Relaxed structures: Pa-3 CuS2(110) on P-62m TaN(10-10)

2 cells of CuS2(110) on 6 of TaN(10-10), with [001] along [0001]; the film is strained by +0.9% and −4.4% in the plane and +1.7% along its normal. The learned potential PET-MAD placed the film on the substrate, for up to three pairs of terminations. DFT then relaxed up to 6 Å on each side of the interface, with the rest of the substrate held and the rest of the film rigid, and the same atoms of each slab alone.

The interface (24 Cu, 54 N, 48 S and 54 Ta atoms), relaxed in r2SCAN+rVV10:
180
Lattice="5.81 0 0 0 15.5782 0 0 0 40.32" pbc="T T F"
Ta 1.453 0.236 7.309
Ta 4.358 0.236 7.309
N 0.005 1.69 7.283
N 2.91 1.69 7.283
Ta 1.453 5.429 7.309
Ta 4.358 5.429 7.309
N 0.005 6.883 7.283
N 2.91 6.883 7.283
Ta 1.453 10.622 7.309
Ta 4.358 10.622 7.309
N 0.005 12.076 7.283
N 2.91 12.076 7.283
N 0.002 4.234 8.235
N 2.907 4.234 8.235
N 0.002 9.427 8.235
N 2.907 9.427 8.235
N 0.002 14.62 8.235
N 2.907 14.62 8.235
Ta 1.455 2.652 8.573
Ta 4.36 2.652 8.573
Ta 1.455 7.845 8.573
Ta 4.36 7.845 8.573
Ta 1.455 13.037 8.573
Ta 4.36 13.037 8.573
Ta 0.001 0 10.102
Ta 2.906 0 10.102
N 0.002 2.042 10.068
N 2.907 2.042 10.068
Ta 0.001 5.192 10.102
Ta 2.906 5.192 10.102
N 0.002 7.235 10.068
N 2.907 7.235 10.068
Ta 0.001 10.385 10.102
Ta 2.906 10.385 10.102
N 0.002 12.428 10.068
N 2.907 12.428 10.068
Ta 1.453 2.595 11.58
Ta 4.358 2.595 11.58
Ta 1.453 7.788 11.58
Ta 4.358 7.788 11.58
Ta 1.453 12.98 11.58
Ta 4.358 12.98 11.58
N 0 4.173 11.858
N 2.905 4.173 11.858
N 0 9.366 11.858
N 2.905 9.366 11.858
N 0 14.559 11.858
N 2.905 14.559 11.858
N 0 1.577 12.823
N 2.905 1.577 12.823
N 0 6.769 12.823
N 2.905 6.769 12.823
N 0 11.962 12.823
N 2.905 11.962 12.823
Ta 1.452 0 13.09
Ta 4.357 0 13.09
Ta 1.452 5.193 13.09
Ta 4.357 5.193 13.09
Ta 1.452 10.386 13.09
Ta 4.357 10.386 13.09
Ta 2.91 2.613 14.572
Ta 5.809 2.613 14.573
N 0 4.644 14.592
N 2.904 4.645 14.591
Ta 0.001 7.809 14.571
Ta 2.906 7.809 14.573
N 0.002 9.84 14.596
N 2.908 9.84 14.596
Ta 0.006 12.995 14.574
Ta 2.906 12.995 14.574
N 0.001 15.027 14.589
N 2.91 15.027 14.589
Ta 1.458 0.018 16.082
Ta 4.364 0.029 16.101
Ta 1.451 5.224 16.101
Ta 4.357 5.217 16.098
Ta 1.458 10.415 16.114
Ta 4.363 10.407 16.106
N 2.917 1.599 16.302
N 5.805 1.601 16.304
N 2.913 6.798 16.309
N 5.802 6.796 16.303
N 0.013 11.988 16.312
N 2.907 11.988 16.311
N 2.904 4.216 17.36
N 5.808 4.216 17.376
N 0.011 9.435 17.402
N 2.907 9.437 17.397
N 0.014 14.625 17.373
N 2.914 14.622 17.372
Ta 1.456 2.58 17.587
Ta 4.36 2.562 17.64
Ta 1.456 7.781 17.597
Ta 4.36 7.777 17.622
Ta 1.465 12.974 17.612
Ta 4.371 12.986 17.591
N 0.062 1.946 18.909
N 2.851 1.935 18.897
N 0.01 7.163 18.899
N 2.895 7.208 18.93
N 2.956 12.438 18.935
N 5.789 12.451 18.937
Ta 0.052 5.282 19.14
Ta 2.857 5.321 19.106
Ta 0.011 0.076 19.196
Ta 2.944 0.065 19.19
Ta 2.871 10.548 19.187
Ta 0.073 10.56 19.178
S 4.289 3.938 20.392
S 4.398 9.191 20.442
S 1.474 14.543 20.753
S 4.396 0.351 21.108
S 1.461 5.349 21.233
S 1.452 10.581 21.163
S 0.401 7.108 21.787
Cu 3.588 10.358 22.136
Cu 3.374 14.155 22.079
Cu 3.524 2.303 22.165
Cu 4.302 6.204 22.418
S 1.268 2.299 22.682
S 4.324 12.298 22.983
S 4.318 4.183 23.302
S 3.08 7.396 23.886
Cu 0.747 8.014 23.948
S 4.301 9.058 23.888
Cu 0.778 0.575 24.098
S 4.256 1.199 24.107
Cu 0.788 4.056 24.092
S 2.969 15.215 24.083
Cu 0.63 12.231 24.167
S 2.974 12.115 24.618
S 3.013 4.279 24.878
S 0.152 6.128 25.196
S 0.118 14.179 25.204
S 1.318 9.305 25.913
Cu 3.606 10.157 25.941
Cu 3.62 6.252 26.029
S 0.114 10.941 26.002
Cu 3.572 13.996 26.036
Cu 3.622 2.342 26.09
S 1.323 1.542 26.194
S 0.129 3.154 26.182
S 1.29 6.238 26.877
S 1.29 14.027 26.877
S 4.195 0.409 27.299
S 4.195 8.198 27.299
Cu 0.693 0.411 28.093
S 3.06 3.453 28.117
Cu 0.714 4.28 28.071
S 4.183 5.115 28.11
Cu 0.693 8.201 28.093
S 3.06 11.242 28.117
Cu 0.714 12.069 28.071
S 4.183 12.904 28.11
S 3.029 0.41 28.958
S 3.029 8.199 28.958
S 0.128 2.37 29.313
S 0.128 10.159 29.313
S 1.306 5.422 30.052
S 0.058 7.004 30.079
S 1.306 13.211 30.052
S 0.058 14.794 30.079
Cu 3.708 2.376 30.234
Cu 3.577 6.228 30.204
Cu 3.708 10.165 30.234
Cu 3.577 14.017 30.204
S 1.364 2.375 30.945
S 1.364 10.164 30.945
S 4.171 4.353 31.618
S 4.171 12.142 31.618
Cu 0.725 0.438 31.828
Cu 0.725 8.227 31.828
Cu 0.801 4.298 31.956
Cu 0.801 12.087 31.956
S 2.927 7.428 32.224
S 2.927 15.217 32.224
S 4.277 1.136 32.251
S 4.277 8.925 32.251
S 2.787 4.373 33.119
S 2.787 12.163 33.119

The strained slab of Pa-3 CuS2(110) alone (24 Cu and 48 S atoms), relaxed in r2SCAN+rVV10:
72
Lattice="5.81 0 0 0 15.5782 0 0 0 25.6" pbc="T T F"
S 5.77 2.24 6.761
S 5.77 10.029 6.761
S 1.464 5.491 7.618
S 1.464 13.28 7.618
S 0.102 6.989 7.661
S 0.102 14.779 7.66
Cu 3.791 2.34 7.885
Cu 3.791 10.129 7.885
Cu 3.699 6.197 8.024
Cu 3.699 13.986 8.024
S 1.342 2.268 8.266
S 1.342 10.057 8.266
S 4.343 4.254 8.927
S 4.344 12.044 8.927
Cu 0.897 4.262 9.645
Cu 0.897 12.051 9.645
Cu 0.755 0.402 9.675
Cu 0.755 8.191 9.675
S 4.277 1.209 9.828
S 3.048 7.409 9.809
S 4.277 8.998 9.829
S 3.048 15.199 9.809
S 3.132 4.263 10.56
S 3.132 12.052 10.561
S 0.204 6.223 10.92
S 0.204 14.012 10.92
S 1.368 1.517 11.747
S 0.236 3.184 11.734
S 1.367 9.306 11.747
S 0.236 10.973 11.734
Cu 3.708 2.349 11.813
Cu 3.664 6.224 11.805
Cu 3.708 10.138 11.813
Cu 3.664 14.013 11.805
S 1.363 6.227 12.597
S 1.363 14.016 12.597
S 4.269 0.398 13.018
S 4.269 8.187 13.018
Cu 0.767 0.4 13.813
S 3.134 3.441 13.836
Cu 0.787 4.269 13.79
S 4.257 5.104 13.83
Cu 0.767 8.189 13.813
S 3.134 11.23 13.836
Cu 0.787 12.058 13.79
S 4.257 12.893 13.83
S 3.102 0.398 14.677
S 3.102 8.188 14.677
S 0.202 2.358 15.033
S 0.202 10.147 15.033
S 1.38 5.41 15.772
S 0.131 6.993 15.798
S 1.38 13.199 15.772
S 0.131 14.782 15.798
Cu 3.651 6.216 15.924
Cu 3.651 14.005 15.924
Cu 3.781 2.365 15.953
Cu 3.781 10.154 15.953
S 1.437 2.363 16.665
S 1.437 10.152 16.665
S 4.245 4.341 17.338
S 4.245 12.13 17.338
Cu 0.798 0.427 17.548
Cu 0.798 8.216 17.548
Cu 0.875 4.287 17.676
Cu 0.875 12.076 17.676
S 3 7.417 17.944
S 3 15.206 17.944
S 4.351 1.124 17.971
S 4.351 8.913 17.971
S 2.861 4.362 18.839
S 2.861 12.151 18.839

The interface (24 Cu, 54 N, 48 S and 54 Ta atoms), relaxed in r2SCAN+rVV10:
180
Lattice="5.81 0 0 0 15.5782 0 0 0 40.32" pbc="T T F"
Ta 0.007 2.646 7.055
Ta 2.912 2.646 7.055
Ta 0.007 7.839 7.055
Ta 2.912 7.839 7.055
Ta 0.007 13.032 7.055
Ta 2.912 13.032 7.055
N 0.003 4.528 7.193
N 2.908 4.528 7.193
N 0.003 9.721 7.193
N 2.908 9.721 7.193
N 0.003 14.913 7.193
N 2.908 14.913 7.193
Ta 1.456 5.159 8.55
Ta 4.361 5.159 8.55
Ta 1.456 10.351 8.55
Ta 4.361 10.351 8.55
Ta 1.456 15.544 8.55
Ta 4.361 15.544 8.55
N 0.003 1.628 8.775
N 2.908 1.628 8.775
N 0.003 6.821 8.775
N 2.908 6.821 8.775
N 0.003 12.014 8.775
N 2.908 12.014 8.775
N 0.003 4.198 9.861
N 2.908 4.198 9.861
N 0.003 9.39 9.861
N 2.908 9.39 9.861
N 0.003 14.583 9.861
N 2.908 14.583 9.861
Ta 1.455 2.612 10.084
Ta 4.36 2.612 10.084
Ta 1.455 7.804 10.084
Ta 4.36 7.804 10.084
Ta 1.455 12.997 10.084
Ta 4.36 12.997 10.084
Ta 0.002 0.012 11.6
Ta 2.907 0.012 11.6
N 0.002 2.032 11.579
N 2.907 2.032 11.579
Ta 0.002 5.205 11.6
Ta 2.907 5.205 11.6
N 0.002 7.225 11.579
N 2.907 7.225 11.579
Ta 0.002 10.397 11.6
Ta 2.907 10.397 11.6
N 0.002 12.417 11.579
N 2.907 12.417 11.579
Ta 1.452 2.596 13.091
Ta 4.357 2.596 13.091
Ta 1.452 7.789 13.091
Ta 4.357 7.789 13.091
Ta 1.452 12.982 13.091
Ta 4.357 12.982 13.091
N 0 4.173 13.358
N 2.905 4.173 13.358
N 0 9.366 13.358
N 2.905 9.366 13.358
N 0 14.559 13.358
N 2.905 14.559 13.358
N 0 1.587 14.342
N 2.905 1.575 14.315
N 2.904 6.773 14.322
N 5.809 6.781 14.337
N 0.001 11.964 14.327
N 2.906 11.974 14.349
Ta 1.452 0.001 14.576
Ta 4.361 0 14.574
Ta 1.448 5.199 14.572
Ta 4.356 5.198 14.572
Ta 1.456 10.389 14.585
Ta 4.357 10.389 14.584
N 2.901 4.619 16.05
N 2.908 14.994 16.041
Ta 2.906 2.571 16.096
Ta 5.804 2.565 16.145
N 5.803 4.619 16.052
Ta 2.906 7.759 16.113
Ta 5.809 7.763 16.143
N 0.003 9.811 16.057
N 2.907 9.812 16.081
Ta 0.003 12.944 16.124
N 0.008 15 16.07
Ta 2.912 12.946 16.163
Ta 1.44 5.144 17.561
Ta 4.35 5.133 17.564
Ta 1.448 10.327 17.585
Ta 4.371 10.327 17.586
Ta 1.468 15.523 17.566
Ta 4.358 15.524 17.557
N 2.919 1.539 17.828
N 2.907 6.722 17.859
N 5.805 6.72 17.949
N 0.004 11.909 17.884
N 5.798 1.52 17.967
N 2.917 11.894 17.991
N 2.923 14.507 18.642
N 2.859 4.093 18.703
N 5.809 4.143 18.681
N 0.002 9.334 18.696
N 2.91 9.293 18.794
N 0.013 14.496 18.765
Ta 1.444 2.64 19.031
Ta 4.312 2.657 19.128
Ta 1.46 7.821 19.093
Ta 4.362 7.819 19.099
Ta 1.455 13.027 19.091
Ta 4.385 13.032 19.108
S 2.776 1.276 20.545
S 2.885 6.527 20.606
S 0.02 11.893 20.755
S 0 7.728 21.087
S 2.906 13.205 21.061
S 0.083 2.504 21.173
S 4.585 4.141 21.262
Cu 2.236 7.848 22.223
Cu 1.833 11.6 22.243
Cu 1.905 15.469 22.339
Cu 2.871 3.81 22.616
S 5.471 15.368 22.834
S 2.751 9.769 23.163
S 2.726 1.758 23.479
S 1.451 4.95 23.965
S 2.75 6.556 24.088
S 2.67 14.287 24.148
S 1.374 12.721 24.195
Cu 4.992 1.563 24.257
Cu 4.997 13.651 24.251
Cu 4.919 5.653 24.385
Cu 4.846 9.76 24.369
S 1.369 9.602 24.784
S 1.43 1.826 25.047
S 4.359 3.676 25.349
S 4.322 11.722 25.371
Cu 2.029 7.701 26.124
Cu 1.997 3.799 26.205
S 5.563 6.893 26.2
S 4.333 8.513 26.219
Cu 1.968 11.545 26.184
Cu 2.039 15.458 26.224
S 4.343 0.686 26.342
S 5.554 14.662 26.348
S 5.509 3.792 27.041
S 5.509 11.582 27.041
S 2.605 5.753 27.462
S 2.605 13.542 27.462
Cu 4.933 1.835 28.234
Cu 4.933 9.624 28.234
S 1.469 1.007 28.28
S 2.593 2.67 28.274
Cu 4.913 5.755 28.256
S 1.469 8.796 28.28
S 2.593 10.459 28.274
Cu 4.913 13.544 28.256
S 1.438 5.753 29.121
S 1.438 13.542 29.121
S 4.347 7.713 29.477
S 4.347 15.502 29.477
S 5.526 2.976 30.215
S 4.277 4.559 30.242
S 5.526 10.765 30.215
S 4.277 12.348 30.242
Cu 1.986 3.782 30.368
Cu 2.118 7.72 30.397
Cu 1.986 11.571 30.368
Cu 2.118 15.509 30.397
S 5.583 7.718 31.109
S 5.583 15.508 31.109
S 2.581 1.907 31.782
S 2.581 9.696 31.782
Cu 4.944 5.782 31.992
Cu 4.944 13.571 31.992
Cu 5.02 1.852 32.12
Cu 5.02 9.641 32.12
S 1.336 4.983 32.388
S 2.687 6.479 32.415
S 1.336 12.772 32.388
S 2.687 14.268 32.415
S 1.197 1.928 33.283
S 1.197 9.717 33.283

The interface (24 Cu, 54 N, 48 S and 54 Ta atoms), relaxed in r2SCAN+rVV10:
180
Lattice="5.81 0 0 0 15.5782 0 0 0 40.32" pbc="T T F"
N 0.005 4.114 7.202
N 2.91 4.114 7.202
N 0.005 9.307 7.202
N 2.91 9.307 7.202
N 0.005 14.5 7.202
N 2.91 14.5 7.202
Ta 1.457 2.806 7.583
Ta 4.362 2.806 7.583
Ta 1.457 7.998 7.583
Ta 4.362 7.998 7.583
Ta 1.457 13.191 7.583
Ta 4.362 13.191 7.583
Ta 0.001 0.018 8.858
Ta 2.906 0.018 8.858
N 0.004 2.041 8.947
N 2.909 2.041 8.947
Ta 0.001 5.21 8.858
Ta 2.906 5.21 8.858
N 0.004 7.234 8.947
N 2.909 7.234 8.947
Ta 0.001 10.403 8.858
Ta 2.906 10.403 8.858
N 0.004 12.427 8.947
N 2.909 12.427 8.947
Ta 1.454 2.601 10.45
Ta 4.359 2.601 10.45
Ta 1.454 7.793 10.45
Ta 4.359 7.793 10.45
Ta 1.454 12.986 10.45
Ta 4.359 12.986 10.45
N 0.001 4.197 10.652
N 2.906 4.197 10.652
N 0.001 9.389 10.652
N 2.906 9.389 10.652
N 0.001 14.582 10.652
N 2.906 14.582 10.652
N 0.001 1.585 11.679
N 2.906 1.585 11.679
N 0.001 6.778 11.679
N 2.906 6.778 11.679
N 0.001 11.97 11.679
N 2.906 11.97 11.679
Ta 1.453 0.003 11.92
Ta 4.358 0.003 11.92
Ta 1.453 5.196 11.92
Ta 4.358 5.196 11.92
Ta 1.453 10.388 11.92
Ta 4.358 10.388 11.92
Ta 0 2.596 13.432
Ta 2.905 2.596 13.432
N 0 4.636 13.432
N 2.905 4.636 13.432
Ta 0 7.789 13.432
Ta 2.905 7.789 13.432
N 0 9.829 13.432
N 2.905 9.829 13.432
Ta 0 12.982 13.432
Ta 2.905 12.982 13.432
N 0 15.021 13.432
N 2.905 15.021 13.432
Ta 1.447 0.006 14.934
Ta 4.354 0.01 14.94
Ta 1.453 5.195 14.927
Ta 4.359 5.196 14.93
Ta 1.457 10.377 14.916
Ta 4.359 10.378 14.923
N 0.002 1.583 15.19
N 2.903 1.575 15.194
N 0.001 6.77 15.204
N 2.908 6.767 15.21
N 2.919 11.954 15.194
N 5.806 11.951 15.169
N 2.903 4.167 16.145
N 0.004 9.343 16.131
N 2.909 9.355 16.146
N 0.006 4.183 16.157
N 2.89 14.583 16.18
N 5.79 14.583 16.187
Ta 1.452 2.592 16.429
Ta 4.358 2.597 16.416
Ta 1.467 12.986 16.38
Ta 4.36 12.995 16.435
Ta 1.456 7.769 16.453
Ta 4.36 7.772 16.453
Ta 0.002 10.427 17.842
N 0.032 12.41 17.779
N 5.802 2.07 17.887
Ta 0.009 5.206 17.933
Ta 2.945 5.206 17.91
Ta 2.912 10.485 17.851
Ta 5.645 0.045 17.992
N 2.891 2.03 17.966
N 2.917 7.237 18.031
N 5.809 7.246 17.979
N 2.932 12.512 17.977
Ta 2.86 15.568 17.986
Ta 1.167 13.198 19.295
Ta 4.41 2.732 19.394
Ta 1.52 2.866 19.433
Ta 1.446 8.106 19.437
Ta 4.376 8.053 19.47
N 0.006 9.465 19.533
N 2.937 9.465 19.455
N 0.025 4.164 19.595
N 2.973 4.259 19.575
N 5.425 14.295 19.574
N 2.607 14.61 19.729
Ta 3.893 13.278 20.148
S 0.236 1.104 20.424
S 1.913 11.603 20.741
S 0.057 6.708 20.953
S 3.135 1.87 21.267
S 2.784 7.77 21.679
S 3.963 9.404 22.13
Cu 0.422 12.481 22.156
Cu 5.77 4.788 22.43
Cu 0.309 8.537 22.353
S 4.063 13 22.445
Cu 5.123 1.191 22.466
S 3.589 4.702 22.942
S 0.833 2.797 23.291
S 0.976 10.482 23.358
S 1.097 13.826 23.927
S 0.935 5.831 24.244
Cu 3.215 10.359 24.198
Cu 3.346 14.451 24.184
S 5.513 15.327 24.178
Cu 3.196 2.886 24.256
Cu 3.232 6.486 24.304
S 5.525 7.43 24.312
S 5.498 2.807 24.998
S 5.523 10.581 24.971
S 2.673 0.844 25.335
S 2.612 8.437 25.404
Cu 0.323 0.818 26.211
S 2.635 11.629 26.162
Cu 0.334 12.479 26.185
S 3.838 13.256 26.203
S 2.606 3.853 26.343
Cu 0.31 4.669 26.263
Cu 0.278 8.594 26.271
S 3.813 5.462 26.356
S 3.785 0.768 27.06
S 3.785 8.558 27.06
S 0.881 6.598 27.482
S 0.881 14.387 27.482
S 0.869 1.891 28.293
Cu 3.209 2.726 28.253
S 5.556 3.554 28.3
Cu 3.189 6.595 28.276
S 0.869 9.681 28.293
Cu 3.209 10.515 28.253
S 5.556 11.343 28.3
Cu 3.189 14.384 28.276
S 5.524 6.597 29.14
S 5.524 14.386 29.14
S 2.624 4.637 29.496
S 2.624 12.426 29.496
S 3.802 1.585 30.235
S 3.802 9.374 30.235
S 2.554 0.002 30.262
S 2.554 7.791 30.262
Cu 0.263 0.779 30.387
Cu 0.394 4.63 30.416
Cu 0.263 8.568 30.387
Cu 0.394 12.42 30.416
S 3.859 4.632 31.128
S 3.859 12.421 31.128
S 0.857 2.654 31.801
S 0.857 10.443 31.801
Cu 3.221 6.568 32.011
Cu 3.221 14.358 32.011
Cu 3.297 2.709 32.139
Cu 3.297 10.498 32.139
S 0.963 5.871 32.434
S 5.423 7.368 32.407
S 0.963 13.66 32.434
S 5.423 15.157 32.407
S 5.283 2.633 33.302
S 5.283 10.422 33.302
